Relaxed surfaces of Sr3TaSb3O (Pnma)

Miller indices refer to the conventional cell with roughly a = 6.7 Å, b = 11.2 Å, c = 13.5 Å. A slab's termination, or an adsorbate's site, needn't be the most stable one. Unless it was free, the lattice is the bulk crystal's, which may come from another functional.

A (001) slab (4 O, 12 Sb, 12 Sr and 4 Ta atoms), relaxed in r2SCAN+rVV10:
32
Lattice="6.7316 0 0 0 11.2523 0 0 0 26.1734" pbc="T T F"
Sb 1.742 8.439 7.63
Sb 5.105 0.515 7.882
Sb 5.105 5.111 7.882
Sr 5.109 8.439 7.889
Sr 1.711 0.497 8.189
Sr 1.711 5.129 8.189
O 2.479 2.813 8.99
Ta 4.354 2.813 8.984
Ta 2.379 8.439 10.225
O 4.243 8.439 10.27
Sr 4.996 6.171 11.299
Sr 4.996 10.708 11.299
Sr 1.673 2.813 11.429
Sb 1.597 6.186 11.426
Sb 1.597 10.692 11.426
Sb 5.059 2.813 11.537
Sb 1.693 2.813 14.636
Sr 5.039 2.813 14.744
Sb 4.963 6.186 14.747
Sb 4.963 10.692 14.747
Sr 1.63 6.171 14.875
Sr 1.63 10.708 14.875
O 0.877 8.439 15.904
Ta 5.745 8.439 15.949
Ta 0.988 2.813 17.19
O 5.845 2.813 17.184
Sr 5.077 0.497 17.984
Sr 5.077 5.129 17.984
Sb 1.739 0.515 18.291
Sb 1.739 5.111 18.291
Sr 1.743 8.439 18.284
Sb 5.108 8.439 18.543
